Relaxed structures from a DFT study of W on Al's site in YAl3N4 (Cm)

They can include metastable forms and reference structures, such as a clean host or a free molecule. Learned potentials proposed many of the starting structures, and made any amorphous part.

A periodic cell (Al53N72WY18, charge +3), relaxed in r2SCAN:
144
Lattice="-6.4205 -3.2708 -10.0826 -5.9223 -11.4476 0.0128 -11.8446 6.5415 0.0256" pbc="T T T"
Y -24.139 -8.158 -10.026
Y -18.199 -3.281 -10.031
N -12.193 -6.545 -8.766
N -12.203 -3.287 -8.757
N -12.174 -13.062 -8.689
N -12.191 -9.799 -8.727
N -18.129 -8.182 -8.718
N -18.11 -4.921 -8.696
N -18.127 -1.598 -8.719
N -12.208 -0.003 -8.749
N -18.114 1.607 -8.714
N -15.45 -9.812 -8.614
N -21.378 -8.18 -8.603
N -9.504 -8.193 -8.57
N -15.446 -6.548 -8.635
N -21.357 -4.905 -8.58
N -9.506 -4.897 -8.583
N -15.469 -3.267 -8.633
N -9.529 -1.626 -8.611
N -15.444 -0.001 -8.613
Al -22.275 -6.529 -8.057
Al -16.365 1.615 -8.093
Al -10.497 -9.82 -7.967
Al -16.419 -8.175 -7.994
Al -10.514 -6.556 -7.994
Al -16.398 -4.918 -7.977
Al -10.525 -3.258 -7.985
Al -16.412 -1.627 -7.981
Al -10.517 0.018 -8.007
Al -7.775 -4.991 -7.677
Al -7.798 -1.541 -7.7
Al -13.691 -9.79 -7.636
Al -19.588 -8.178 -7.598
Al -13.679 -6.543 -7.642
Al -19.582 -4.898 -7.593
Al -13.693 -3.279 -7.645
Al -19.583 -1.648 -7.581
Al -13.673 -0.014 -7.627
N -13.566 -4.908 -6.663
N -7.614 -3.265 -6.709
N -13.568 -1.649 -6.655
N -13.556 -11.439 -6.621
N -13.563 -8.175 -6.645
N -19.505 -6.539 -6.607
N -7.628 -6.538 -6.61
N -19.46 -3.269 -6.601
N -13.595 1.626 -6.633
N -11.099 0.001 -6.154
N -11.045 -9.819 -6.098
N -17 -8.179 -6.126
N -11.089 -6.547 -6.149
N -16.967 -4.908 -6.11
N -11.057 -3.273 -6.132
N -5.19 -1.668 -6.119
N -16.967 -1.626 -6.098
N -17.046 1.671 -6.108
Al -11.964 -8.173 -5.608
Al -17.855 -6.534 -5.613
Al -11.964 -4.907 -5.626
Al -17.845 -3.284 -5.581
W -6.059 -3.268 -5.618
Al -11.959 -1.643 -5.624
Al -11.956 1.635 -5.635
Al -12.003 -11.351 -5.547
Al -6.07 -6.638 -5.549
Y -9.194 0.026 -5.067
Y -9.113 -13.066 -5
Y -9.104 -9.811 -5.008
Y -15.07 -8.177 -5.038
Y -9.191 -6.57 -5.049
Y -15.037 -4.908 -5.023
Y -9.143 -3.272 -5.018
Y -15.024 -1.639 -5.01
Y -15.048 1.618 -5.001
N -6.657 -3.272 -3.847
N -8.955 -11.455 -3.657
N -8.975 -8.169 -3.674
N -14.906 -6.554 -3.683
N -9.057 -4.934 -3.712
N -14.91 -3.274 -3.675
N -9.057 -1.608 -3.723
N -14.887 0.011 -3.657
N -8.975 1.636 -3.701
N -14.779 3.265 -3.719
N -12.229 -8.18 -3.573
N -18.126 -6.524 -3.561
N -6.306 -6.528 -3.563
N -12.26 -4.914 -3.583
N -12.261 -1.64 -3.583
N -6.311 -0.01 -3.572
N -12.201 1.615 -3.583
N -18.155 -3.26 -3.544
Al -13.206 -6.551 -2.951
Al -7.385 -4.99 -2.955
Al -7.387 -1.548 -2.962
Al -7.285 1.66 -2.951
Al -13.049 3.267 -3.021
Al -7.279 -8.186 -2.931
Al -19.085 -4.895 -2.903
Al -13.205 -3.28 -2.943
Al -13.174 -0.011 -2.92
Al -10.472 -8.174 -2.575
Al -16.369 -6.533 -2.57
Al -10.523 -4.915 -2.586
Al -16.386 -3.264 -2.572
Al -10.519 -1.636 -2.593
Al -4.52 0.003 -2.569
Al -10.446 1.621 -2.583
Al -16.357 0.002 -2.54
Al -3.767 -3.276 -2.147
N -10.335 -9.812 -1.591
N -10.362 -6.542 -1.592
N -16.273 -4.9 -1.586
N -10.365 -3.272 -1.618
N -16.248 -1.632 -1.573
N -4.332 -1.605 -1.552
N -10.348 -0.008 -1.609
N -10.389 3.266 -1.592
N -4.33 -4.94 -1.54
N -7.835 -8.161 -1.069
N -13.793 -6.553 -1.085
N -7.859 -4.905 -1.112
N -13.76 -3.285 -1.072
N -7.86 -1.639 -1.12
N -1.871 0.043 -1.057
N -7.864 1.638 -1.096
N -13.902 3.273 -1.112
N -13.709 -0.035 -1.035
Al -8.728 -9.783 -0.566
Al -8.752 -6.541 -0.565
Al -14.645 -4.91 -0.599
Al -8.755 -3.273 -0.59
Al -14.626 -1.656 -0.559
Al -8.74 0.002 -0.58
Al -8.752 3.265 -0.585
Al -2.778 -1.509 -0.463
Al -14.617 1.508 -0.417
Y -5.901 -8.162 0.003
Y -11.869 -6.542 0.009
Y -5.928 -4.912 -0.027
Y -11.835 -3.27 0.023
Y -5.931 -1.64 -0.038
Y -5.935 1.631 -0.011
Y -11.923 3.263 -0.021

A periodic cell (Al53N72WY18, charge +1), relaxed in r2SCAN:
144
Lattice="-6.4205 -3.2708 -10.0826 -5.9223 -11.4476 0.0128 -11.8446 6.5415 0.0256" pbc="T T T"
Y -12.306 -8.166 -10.068
Y -12.306 -4.9 -10.069
Y -18.245 3.271 -10.035
N -12.164 -13.031 -8.748
N -12.206 -9.804 -8.721
N -18.129 -8.175 -8.706
N -12.187 -6.534 -8.723
N -18.116 -4.918 -8.711
N -12.179 -3.265 -8.722
N -18.12 -1.657 -8.71
N -12.194 0.008 -8.732
N -18.081 1.587 -8.732
N -15.46 -9.8 -8.62
N -21.382 -8.176 -8.566
N -9.532 -8.188 -8.622
N -15.444 -6.541 -8.61
N -21.36 -4.897 -8.589
N -9.509 -4.91 -8.618
N -15.444 -3.276 -8.608
N -9.515 -1.623 -8.625
N -15.435 -0.013 -8.597
Al -10.5 -9.808 -7.986
Al -16.419 -8.171 -7.973
Al -22.312 -6.509 -8.014
Al -10.483 -6.544 -7.983
Al -16.409 -4.914 -7.974
Al -10.474 -3.264 -7.994
Al -16.412 -1.652 -7.973
Al -10.49 0.012 -7.99
Al -16.383 1.603 -8.026
Al -7.74 -4.96 -7.682
Al -7.746 -1.578 -7.687
Al -13.707 -9.785 -7.634
Al -19.6 -8.178 -7.59
Al -13.675 -6.53 -7.618
Al -19.592 -4.911 -7.599
Al -13.674 -3.27 -7.624
Al -19.618 -1.667 -7.618
Al -13.663 -0.007 -7.61
N -7.523 -3.268 -6.811
N -13.611 -11.414 -6.633
N -13.569 -8.162 -6.631
N -7.681 -6.577 -6.648
N -19.499 -6.542 -6.601
N -13.544 -4.895 -6.635
N -19.48 -3.284 -6.614
N -13.546 -1.645 -6.634
N -13.579 1.63 -6.619
N -11.065 -9.787 -6.115
N -16.989 -8.18 -6.108
N -11.063 -6.532 -6.125
N -16.975 -4.92 -6.108
N -11.006 -3.266 -6.12
N -16.977 -1.662 -6.101
N -5.278 -1.537 -6.125
N -11.075 0.004 -6.132
N -17.122 1.539 -6.097
Al -12.024 -11.339 -5.579
Al -11.954 -8.154 -5.605
Al -6.094 -6.653 -5.592
Al -17.869 -6.545 -5.581
Al -11.929 -4.888 -5.609
Al -17.864 -3.296 -5.588
Al -11.93 -1.645 -5.61
Al -11.953 1.636 -5.599
W -5.934 -3.271 -5.489
Y -9.024 -3.273 -5.111
Y -3.261 -1.677 -5.065
Y -9.127 -9.833 -5.029
Y -15.061 -8.168 -5.014
Y -9.161 -6.545 -5.02
Y -15.042 -4.903 -5.023
Y -15.036 -1.627 -5.019
Y -9.173 0.001 -5.023
Y -15.104 1.677 -5.041
N -8.967 -11.487 -3.7
N -8.969 -8.189 -3.691
N -14.878 -6.53 -3.67
N -8.941 -4.873 -3.708
N -14.89 -3.265 -3.673
N -8.942 -1.672 -3.709
N -14.885 0.035 -3.697
N -8.952 1.635 -3.692
N -14.787 3.27 -3.662
N -12.218 -8.168 -3.56
N -6.306 -6.562 -3.564
N -12.211 -4.896 -3.568
N -12.216 -1.633 -3.571
N -6.302 0.015 -3.561
N -12.182 1.628 -3.558
N -18.108 -6.538 -3.541
N -18.149 -3.283 -3.549
N -6.191 -3.271 -3.522
Al -7.273 -8.202 -2.943
Al -13.175 -6.531 -2.936
Al -7.277 -4.963 -2.915
Al -19.104 -4.927 -2.927
Al -13.182 -3.267 -2.94
Al -7.279 -1.579 -2.916
Al -13.176 0.014 -2.949
Al -7.261 1.655 -2.938
Al -13.112 3.269 -2.932
Al -10.452 -8.176 -2.579
Al -16.358 -6.532 -2.559
Al -10.442 -4.886 -2.595
Al -16.375 -3.274 -2.566
Al -10.441 -1.653 -2.593
Al -16.351 -0.002 -2.57
Al -4.511 -0.001 -2.586
Al -10.43 1.627 -2.578
Al -4.359 -3.273 -2.518
N -10.323 -9.814 -1.597
N -10.32 -6.528 -1.614
N -16.258 -4.9 -1.562
N -4.381 -4.919 -1.596
N -10.313 -3.27 -1.594
N -16.235 -1.631 -1.594
N -4.379 -1.631 -1.591
N -10.306 -0.015 -1.607
N -10.313 3.268 -1.601
N -7.836 -8.178 -1.08
N -13.748 -6.536 -1.059
N -7.818 -4.91 -1.073
N -13.748 -3.271 -1.064
N -7.816 -1.632 -1.072
N -13.734 -0.004 -1.073
N -1.893 0.003 -1.089
N -7.825 1.638 -1.073
N -13.751 3.267 -1.057
Al -8.713 -9.812 -0.57
Al -8.722 -6.541 -0.565
Al -14.636 -4.902 -0.562
Al -8.711 -3.27 -0.559
Al -14.628 -1.633 -0.564
Al -2.771 -1.627 -0.563
Al -8.711 0.003 -0.558
Al -8.707 3.272 -0.568
Al -14.62 1.618 -0.535
Y -5.898 -8.142 -0.025
Y -11.812 -6.534 0.015
Y -11.817 -3.276 0.017
Y -11.805 -0.019 0.012
Y -5.896 1.639 0.009
Y -11.814 3.234 0

A periodic cell (Al53N72WY18, charge -1, atomic moments summing to 1.7 μB), relaxed in r2SCAN:
144
Lattice="-6.4205 -3.2708 -10.0826 -5.9223 -11.4476 0.0128 -11.8446 6.5415 0.0256" pbc="T T T"
Y -6.429 -3.271 -10.052
Y -12.189 -4.891 -10.011
Y -12.204 -1.64 -10.005
Y -18.167 -0.02 -10.044
N -12.224 -9.809 -8.751
N -9.612 -5.073 -8.79
N -9.616 -1.461 -8.806
N -12.209 -13.045 -8.734
N -18.132 -8.159 -8.702
N -12.238 -6.589 -8.734
N -18.11 -4.901 -8.697
N -18.109 -1.666 -8.699
N -12.241 0.057 -8.726
N -18.121 1.617 -8.702
N -15.473 -9.763 -8.626
N -21.387 -8.174 -8.574
N -9.535 -8.23 -8.627
N -15.454 -6.525 -8.589
N -21.369 -4.91 -8.595
N -15.413 -3.265 -8.581
N -12.067 -3.267 -8.638
N -15.456 -0.005 -8.597
Al -10.517 -9.827 -8.007
Al -16.421 -8.152 -7.967
Al -10.519 -6.602 -8.024
Al -22.347 -6.518 -7.987
Al -16.398 -4.894 -7.962
Al -16.401 -1.653 -7.962
Al -10.52 0.063 -8.018
Al -16.415 1.622 -7.987
Al -10.234 -3.269 -7.912
Al -7.882 -4.968 -7.786
Al -7.887 -1.568 -7.79
Al -13.712 -9.788 -7.643
Al -19.607 -8.171 -7.586
Al -13.689 -6.537 -7.611
Al -19.599 -4.912 -7.593
Al -13.601 -3.265 -7.6
Al -19.62 -1.665 -7.622
Al -13.686 0.013 -7.597
N -8.325 -3.267 -7.247
N -13.62 -11.438 -6.671
N -7.676 -6.555 -6.69
N -13.584 -8.173 -6.623
N -19.476 -6.538 -6.598
N -13.524 -4.901 -6.621
N -19.479 -3.28 -6.609
N -13.527 -1.629 -6.614
N -13.565 1.647 -6.605
N -5.168 -1.552 -6.17
N -11.093 -9.804 -6.144
N -16.971 -8.173 -6.101
N -11.067 -6.547 -6.145
N -16.962 -4.903 -6.099
N -16.982 -1.647 -6.102
N -11.05 0.011 -6.136
N -17.009 1.553 -6.136
N -10.983 -3.264 -6.022
Al -12.004 -11.412 -5.636
Al -11.959 -8.165 -5.617
Al -6.068 -6.582 -5.646
Al -17.85 -6.536 -5.578
Al -11.898 -4.874 -5.596
Al -17.864 -3.279 -5.584
Al -11.896 -1.655 -5.591
Al -11.933 1.634 -5.599
W -5.703 -3.271 -5.291
Y -9.16 -9.833 -5.055
Y -9.152 -6.526 -5.06
Y -8.882 -3.257 -5.111
Y -15.051 -8.178 -4.989
Y -15.025 -4.894 -5.02
Y -15.042 -1.617 -5.023
Y -9.139 -0.009 -5.019
Y -15.045 1.691 -4.97
Y -15.041 4.841 -4.977
N -8.94 -11.456 -3.708
N -8.969 -8.175 -3.733
N -14.866 -6.523 -3.669
N -8.97 -4.889 -3.713
N -14.882 -3.256 -3.669
N -8.938 -1.648 -3.676
N -14.862 0.007 -3.672
N -8.913 1.624 -3.672
N -12.217 -8.163 -3.576
N -6.298 -6.535 -3.583
N -18.13 -3.265 -3.55
N -6.29 -0.006 -3.586
N -14.705 3.264 -3.58
N -18.071 -6.527 -3.535
N -12.217 -4.898 -3.544
N -12.202 -1.628 -3.534
N -12.134 1.609 -3.549
N -6.302 -3.282 -3.354
Al -7.268 -8.171 -2.983
Al -13.167 -6.527 -2.932
Al -19.088 -4.908 -2.927
Al -7.309 -4.941 -2.911
Al -13.176 -3.262 -2.928
Al -7.27 -1.6 -2.868
Al -13.157 -0.001 -2.932
Al -7.216 1.637 -2.921
Al -13.04 3.258 -2.895
Al -10.452 -8.165 -2.611
Al -10.441 -4.876 -2.597
Al -16.367 -3.267 -2.56
Al -4.421 -3.277 -2.584
Al -10.424 -1.65 -2.579
Al -16.345 0.006 -2.569
Al -4.51 -0.008 -2.618
Al -10.39 1.613 -2.563
Al -16.334 -6.523 -2.546
N -10.339 -9.807 -1.659
N -10.331 -6.534 -1.62
N -4.346 -4.915 -1.603
N -10.298 -3.263 -1.569
N -16.231 -1.626 -1.584
N -4.369 -1.632 -1.646
N -10.261 -0.011 -1.572
N -10.276 3.263 -1.602
N -16.258 -4.892 -1.55
N -7.829 -8.148 -1.134
N -13.753 -6.528 -1.057
N -7.846 -4.912 -1.064
N -13.744 -3.272 -1.053
N -13.716 -0.015 -1.06
N -1.903 0.01 -1.105
N -7.759 -1.621 -1.006
N -7.748 1.637 -1.037
N -13.661 3.244 -1.033
Al -8.73 -9.775 -0.634
Al -8.733 -6.535 -0.573
Al -2.767 -1.674 -0.621
Al -14.626 -1.633 -0.55
Al -8.667 3.26 -0.555
Al -14.645 -4.897 -0.537
Al -8.688 -3.251 -0.532
Al -8.656 0.007 -0.52
Al -14.594 1.623 -0.544
Y -5.915 -8.167 -0.033
Y -11.821 -6.511 0.005
Y -5.893 -4.907 -0.037
Y -11.811 -3.258 0.027
Y -11.787 -0.013 0.012

A periodic cell (Al53N72WY18, charge -2, atomic moments summing to 0.9 μB), relaxed in r2SCAN:
144
Lattice="-6.4205 -3.2708 -10.0826 -5.9223 -11.4476 0.0128 -11.8446 6.5415 0.0256" pbc="T T T"
Y -6.423 -3.27 -10.058
Y -18.243 -6.527 -10.045
Y -12.178 -4.893 -10.013
Y -12.189 -1.643 -9.999
Y -18.151 -0.024 -10.045
N -12.204 -13.038 -8.754
N -12.219 -9.797 -8.762
N -9.606 -5.082 -8.793
N -9.613 -1.455 -8.814
N -18.124 -8.159 -8.697
N -12.23 -6.59 -8.731
N -18.103 -4.899 -8.689
N -18.101 -1.671 -8.698
N -12.232 0.053 -8.72
N -18.113 1.616 -8.717
N -15.47 -9.761 -8.621
N -21.377 -8.174 -8.584
N -9.526 -8.232 -8.627
N -15.448 -6.522 -8.576
N -21.363 -4.905 -8.605
N -15.405 -3.265 -8.569
N -12.055 -3.27 -8.634
N -15.447 -0.011 -8.604
Al -10.514 -9.825 -8.012
Al -16.415 -8.15 -7.961
Al -10.508 -6.604 -8.023
Al -22.349 -6.518 -7.974
Al -16.393 -4.893 -7.955
Al -16.395 -1.652 -7.958
Al -10.509 0.062 -8.012
Al -16.413 1.622 -7.97
Al -10.217 -3.272 -7.898
Al -7.867 -4.966 -7.792
Al -7.874 -1.569 -7.798
Al -13.702 -9.784 -7.646
Al -19.606 -8.172 -7.582
Al -13.677 -6.534 -7.605
Al -19.6 -4.915 -7.59
Al -13.588 -3.265 -7.594
Al -19.613 -1.666 -7.622
Al -13.68 0.012 -7.592
N -8.32 -3.265 -7.275
N -13.616 -11.435 -6.688
N -7.67 -6.556 -6.704
N -13.578 -8.17 -6.62
N -19.466 -6.54 -6.601
N -13.504 -4.899 -6.614
N -19.476 -3.282 -6.607
N -13.508 -1.631 -6.608
N -13.552 1.646 -6.607
N -11.097 -9.804 -6.15
N -5.13 -1.539 -6.193
N -16.967 1.536 -6.157
N -16.963 -8.173 -6.095
N -11.053 -6.549 -6.14
N -16.955 -4.901 -6.093
N -16.981 -1.648 -6.1
N -11.034 0.011 -6.128
N -10.939 -3.264 -6.011
Al -11.99 -11.446 -5.66
Al -6.053 -6.55 -5.667
Al -11.95 -8.166 -5.617
Al -17.847 -6.536 -5.574
Al -11.87 -4.863 -5.591
Al -17.86 -3.275 -5.582
Al -11.869 -1.664 -5.584
Al -11.926 1.631 -5.594
W -5.706 -3.274 -5.176
Y -9.167 -9.835 -5.06
Y -9.13 -6.512 -5.061
Y -8.754 -3.259 -5.101
Y -15.043 -8.186 -4.986
Y -15.013 -4.893 -5.021
Y -15.038 -1.606 -5.029
Y -9.114 -0.025 -5.018
Y -15.056 1.697 -4.971
Y -15.055 4.841 -4.981
N -8.936 -11.449 -3.708
N -8.971 -8.172 -3.739
N -14.858 -6.524 -3.673
N -8.995 -4.888 -3.696
N -14.882 -3.251 -3.675
N -8.957 -1.651 -3.657
N -14.859 0.006 -3.67
N -8.906 1.615 -3.671
N -12.215 -8.163 -3.575
N -6.303 -6.535 -3.574
N -6.292 -0.008 -3.578
N -14.684 3.27 -3.577
N -18.056 -6.523 -3.532
N -12.222 -4.894 -3.538
N -18.128 -3.263 -3.549
N -12.203 -1.628 -3.528
N -12.121 1.606 -3.545
N -6.352 -3.281 -3.285
Al -7.269 -8.168 -2.987
Al -13.163 -6.527 -2.93
Al -19.088 -4.909 -2.929
Al -7.328 -4.947 -2.905
Al -13.179 -3.257 -2.927
Al -7.285 -1.594 -2.857
Al -13.157 0.002 -2.933
Al -7.208 1.631 -2.919
Al -13.029 3.258 -2.896
Al -10.449 -8.165 -2.611
Al -10.454 -4.872 -2.589
Al -16.365 -3.262 -2.563
Al -4.424 -3.275 -2.622
Al -10.434 -1.653 -2.572
Al -16.347 0.019 -2.575
Al -4.508 -0.018 -2.622
Al -10.382 1.607 -2.562
Al -16.325 -6.521 -2.548
N -10.336 -9.81 -1.663
N -10.339 -6.538 -1.612
N -16.249 -4.89 -1.555
N -4.337 -4.909 -1.601
N -16.229 -1.621 -1.589
N -4.359 -1.636 -1.642
N -10.259 -0.008 -1.559
N -10.263 3.263 -1.607
N -10.308 -3.262 -1.55
N -7.833 -8.146 -1.138
N -13.748 -6.528 -1.058
N -7.859 -4.917 -1.051
N -13.747 -3.27 -1.056
N -13.713 -0.015 -1.061
N -1.898 0.009 -1.107
N -7.763 -1.616 -0.988
N -7.739 1.636 -1.032
N -13.643 3.242 -1.029
Al -8.726 -9.777 -0.636
Al -8.739 -6.536 -0.567
Al -2.761 -1.68 -0.622
Al -14.629 -1.629 -0.55
Al -8.659 3.258 -0.551
Al -14.644 -4.897 -0.531
Al -8.692 -3.249 -0.523
Al -8.654 0.009 -0.508
Al -14.589 1.627 -0.548
Y -5.892 -4.896 -0.051
Y -5.916 -8.158 -0.041
Y -11.823 -6.514 0.015
Y -11.79 -0.015 0.015

A periodic cell (Al53N72WY18, atomic moments summing to 0.8 μB), relaxed in r2SCAN:
144
Lattice="-6.4205 -3.2708 -10.0826 -5.9223 -11.4476 0.0128 -11.8446 6.5415 0.0256" pbc="T T T"
Y -18.233 -6.535 -10.055
Y -12.209 -4.9 -10.059
Y -24.157 -8.157 -10.011
Y -18.167 -3.296 -10.048
Y -12.226 -1.638 -10.015
N -12.233 -9.784 -8.761
N -12.248 -6.583 -8.765
N -9.628 -1.471 -8.796
N -12.227 -13.026 -8.734
N -18.168 -8.164 -8.696
N -9.609 -5.055 -8.75
N -18.127 -4.917 -8.68
N -12.087 -3.285 -8.67
N -18.137 -1.636 -8.718
N -12.263 0.054 -8.731
N -18.159 1.589 -8.747
N -15.492 -9.762 -8.634
N -21.423 -8.176 -8.585
N -9.535 -8.237 -8.6
N -15.474 -6.533 -8.611
N -21.385 -4.911 -8.59
N -15.443 -3.266 -8.602
N -15.474 -0.003 -8.598
Al -10.537 -9.832 -7.994
Al -16.448 -8.155 -7.974
Al -10.543 -6.596 -8.026
Al -22.364 -6.516 -7.997
Al -16.406 -4.904 -7.962
Al -16.42 -1.638 -7.977
Al -10.542 0.064 -8.027
Al -16.448 1.61 -8.026
Al -10.263 -3.263 -7.908
Al -7.876 -4.96 -7.756
Al -7.9 -1.558 -7.783
Al -13.729 -9.778 -7.656
Al -19.639 -8.174 -7.576
Al -13.702 -6.54 -7.631
Al -19.618 -4.914 -7.585
Al -13.619 -3.274 -7.62
Al -19.618 -1.664 -7.601
Al -13.709 0.009 -7.603
N -8.293 -3.256 -7.208
N -13.634 -11.424 -6.672
N -7.69 -6.552 -6.674
N -13.601 -8.17 -6.631
N -19.525 -6.536 -6.577
N -13.553 -4.907 -6.64
N -19.485 -3.278 -6.604
N -13.553 -1.638 -6.633
N -13.617 1.637 -6.591
N -11.101 -6.552 -6.164
N -5.23 -1.581 -6.186
N -11.089 0.008 -6.156
N -17.085 1.589 -6.178
N -11.1 -9.812 -6.138
N -17.013 -8.176 -6.109
N -16.973 -4.902 -6.102
N -16.993 -1.635 -6.112
N -11.022 -3.267 -6.044
Al -12.028 -11.405 -5.635
Al -11.981 -8.172 -5.618
Al -6.088 -6.584 -5.645
Al -17.873 -6.527 -5.589
Al -11.929 -4.882 -5.611
Al -17.868 -3.276 -5.584
Al -11.928 -1.656 -5.605
Al -11.967 1.625 -5.612
W -5.835 -3.269 -5.314
Y -9.193 -6.55 -5.073
Y -8.957 -3.259 -5.104
Y -9.162 -9.844 -5.045
Y -15.081 -8.183 -5.006
Y -15.037 -4.903 -5.018
Y -3.273 -1.697 -5
Y -15.047 -1.616 -5.024
Y -9.181 0.013 -5.043
Y -15.135 1.677 -4.986
N -8.925 -11.473 -3.699
N -8.97 -8.184 -3.729
N -14.863 -6.541 -3.677
N -9.019 -4.918 -3.731
N -14.89 -3.256 -3.677
N -8.987 -1.624 -3.703
N -14.854 0.02 -3.672
N -8.905 1.631 -3.68
N -14.553 3.248 -3.7
N -12.21 -8.169 -3.577
N -6.293 -6.53 -3.582
N -12.238 -4.906 -3.555
N -6.532 -3.281 -3.594
N -6.286 -0.016 -3.583
N -12.085 1.585 -3.553
N -18.024 -6.508 -3.536
N -18.131 -3.262 -3.549
N -12.222 -1.632 -3.547
Al -7.272 -8.174 -2.983
Al -12.905 3.255 -2.998
Al -13.172 -6.542 -2.939
Al -7.359 -4.978 -2.945
Al -19.07 -4.908 -2.924
Al -13.186 -3.269 -2.935
Al -7.322 -1.568 -2.909
Al -13.147 -0.003 -2.931
Al -7.217 1.643 -2.927
Al -10.455 -8.171 -2.607
Al -10.476 -4.889 -2.604
Al -16.368 -3.263 -2.565
Al -10.454 -1.65 -2.592
Al -16.335 0 -2.567
Al -4.5 -0.013 -2.614
Al -10.365 1.597 -2.557
Al -16.308 -6.517 -2.537
Al -3.707 -3.295 -2.23
N -10.336 -9.818 -1.653
N -10.348 -6.539 -1.617
N -16.251 -4.884 -1.56
N -4.284 -4.943 -1.572
N -10.317 -3.267 -1.589
N -16.226 -1.625 -1.582
N -4.301 -1.632 -1.627
N -10.26 -0.025 -1.579
N -10.323 3.257 -1.588
N -7.834 -8.137 -1.132
N -13.777 -6.542 -1.062
N -7.854 -4.911 -1.095
N -13.743 -3.282 -1.056
N -1.874 0.041 -1.086
N -13.838 3.242 -1.11
N -7.769 -1.631 -1.045
N -13.681 -0.045 -1.038
N -7.769 1.639 -1.044
Al -8.729 -9.758 -0.624
Al -8.748 -6.531 -0.578
Al -8.705 -3.256 -0.56
Al -14.644 -4.901 -0.547
Al -14.622 -1.654 -0.544
Al -2.757 -1.557 -0.524
Al -8.661 0.001 -0.533
Al -8.699 3.256 -0.542
Al -14.59 1.508 -0.435
Y -5.902 -4.895 -0.071
Y -5.919 -8.153 -0.035
Y -11.847 -6.515 0.004
Y -11.875 3.239 -0.017

A periodic cell (Al53N72WY18, charge +2, atomic moments summing to 0.8 μB), relaxed in r2SCAN:
144
Lattice="-6.4205 -3.2708 -10.0826 -5.9223 -11.4476 0.0128 -11.8446 6.5415 0.0256" pbc="T T T"
Y -24.117 -8.159 -10.028
Y -18.18 -3.297 -10.042
N -12.192 -6.541 -8.763
N -12.196 -3.287 -8.757
N -12.176 -13.04 -8.726
N -12.202 -9.789 -8.738
N -18.143 -8.181 -8.705
N -18.119 -4.93 -8.694
N -18.129 -1.623 -8.72
N -12.209 0.004 -8.742
N -18.108 1.592 -8.74
N -15.463 -9.803 -8.627
N -21.393 -8.179 -8.586
N -9.513 -8.196 -8.58
N -15.449 -6.548 -8.633
N -21.363 -4.897 -8.589
N -9.506 -4.897 -8.584
N -15.463 -3.277 -8.632
N -9.53 -1.624 -8.624
N -15.441 -0.013 -8.611
Al -16.382 1.596 -8.061
Al -10.507 -9.813 -7.976
Al -16.427 -8.174 -7.986
Al -22.299 -6.51 -8.032
Al -10.506 -6.55 -7.99
Al -16.404 -4.923 -7.977
Al -10.511 -3.258 -7.99
Al -16.413 -1.64 -7.983
Al -10.51 0.016 -8.006
Al -7.751 -4.971 -7.672
Al -7.778 -1.558 -7.699
Al -13.704 -9.784 -7.646
Al -19.609 -8.179 -7.585
Al -13.677 -6.54 -7.64
Al -19.596 -4.908 -7.59
Al -13.687 -3.281 -7.647
Al -19.595 -1.662 -7.59
Al -13.675 -0.011 -7.616
N -7.57 -3.263 -6.76
N -13.56 -4.905 -6.658
N -13.561 -1.656 -6.654
N -13.592 -11.421 -6.636
N -13.573 -8.169 -6.643
N -7.659 -6.559 -6.632
N -19.521 -6.539 -6.587
N -19.468 -3.279 -6.603
N -13.609 1.624 -6.613
N -5.242 -1.571 -6.155
N -11.096 0.005 -6.154
N -11.057 -9.802 -6.112
N -17.005 -8.181 -6.121
N -11.088 -6.541 -6.147
N -16.967 -4.918 -6.112
N -11.038 -3.266 -6.131
N -16.97 -1.648 -6.106
N -17.095 1.573 -6.144
Al -12.013 -11.35 -5.581
Al -11.964 -8.167 -5.613
Al -6.079 -6.642 -5.587
Al -17.868 -6.535 -5.599
Al -11.95 -4.897 -5.626
Al -17.85 -3.292 -5.586
W -5.977 -3.267 -5.583
Al -11.949 -1.642 -5.624
Al -11.966 1.632 -5.622
Y -9.094 -3.277 -5.063
Y -9.195 0.023 -5.057
Y -9.117 -9.837 -5.019
Y -15.073 -8.169 -5.031
Y -9.19 -6.574 -5.048
Y -15.035 -4.903 -5.025
Y -3.259 -1.673 -5.025
Y -15.027 -1.618 -5.017
Y -15.113 1.674 -5.013
N -6.573 -3.274 -3.802
N -8.941 -11.486 -3.678
N -8.964 -8.19 -3.688
N -14.873 -6.545 -3.682
N -9.027 -4.92 -3.726
N -14.895 -3.26 -3.683
N -9.025 -1.63 -3.733
N -14.872 0.042 -3.678
N -8.942 1.639 -3.702
N -14.662 3.265 -3.695
N -12.21 -8.177 -3.571
N -6.298 -6.538 -3.571
N -12.24 -4.905 -3.584
N -12.241 -1.635 -3.582
N -6.294 -0.008 -3.572
N -12.138 1.608 -3.569
N -18.063 -6.517 -3.546
N -18.14 -3.27 -3.548
Al -7.353 -4.979 -2.965
Al -7.351 -1.564 -2.969
Al -7.256 1.653 -2.952
Al -12.973 3.269 -3.015
Al -7.268 -8.193 -2.946
Al -13.178 -6.546 -2.947
Al -19.074 -4.913 -2.916
Al -13.192 -3.272 -2.946
Al -13.161 0.008 -2.937
Al -10.453 -8.181 -2.582
Al -16.331 -6.525 -2.559
Al -10.497 -4.906 -2.599
Al -16.37 -3.262 -2.573
Al -10.49 -1.645 -2.601
Al -16.338 0.009 -2.556
Al -4.496 -0.008 -2.578
Al -10.405 1.615 -2.575
Al -3.711 -3.276 -2.161
N -10.318 -9.82 -1.597
N -10.344 -6.54 -1.608
N -16.241 -4.892 -1.582
N -4.305 -4.934 -1.551
N -10.343 -3.274 -1.616
N -16.229 -1.624 -1.586
N -4.301 -1.613 -1.556
N -10.314 -0.018 -1.61
N -10.352 3.266 -1.593
N -7.832 -8.16 -1.081
N -13.768 -6.55 -1.074
N -7.839 -4.904 -1.116
N -13.744 -3.28 -1.07
N -7.83 -1.643 -1.118
N -1.854 0.038 -1.064
N -7.837 1.635 -1.09
N -13.87 3.267 -1.082
N -13.692 -0.034 -1.045
Al -8.708 -9.789 -0.57
Al -8.738 -6.536 -0.575
Al -14.628 -4.906 -0.579
Al -8.734 -3.272 -0.59
Al -14.616 -1.651 -0.559
Al -8.714 -0.005 -0.577
Al -8.727 3.264 -0.571
Al -2.751 -1.518 -0.455
Al -14.599 1.51 -0.419
Y -5.896 -8.151 -0.017
Y -11.84 -6.537 0.01
Y -5.904 -4.897 -0.037
Y -11.819 -3.277 0.021
Y -5.898 -1.644 -0.041
Y -5.909 1.639 -0.005
Y -11.888 3.245 -0.023
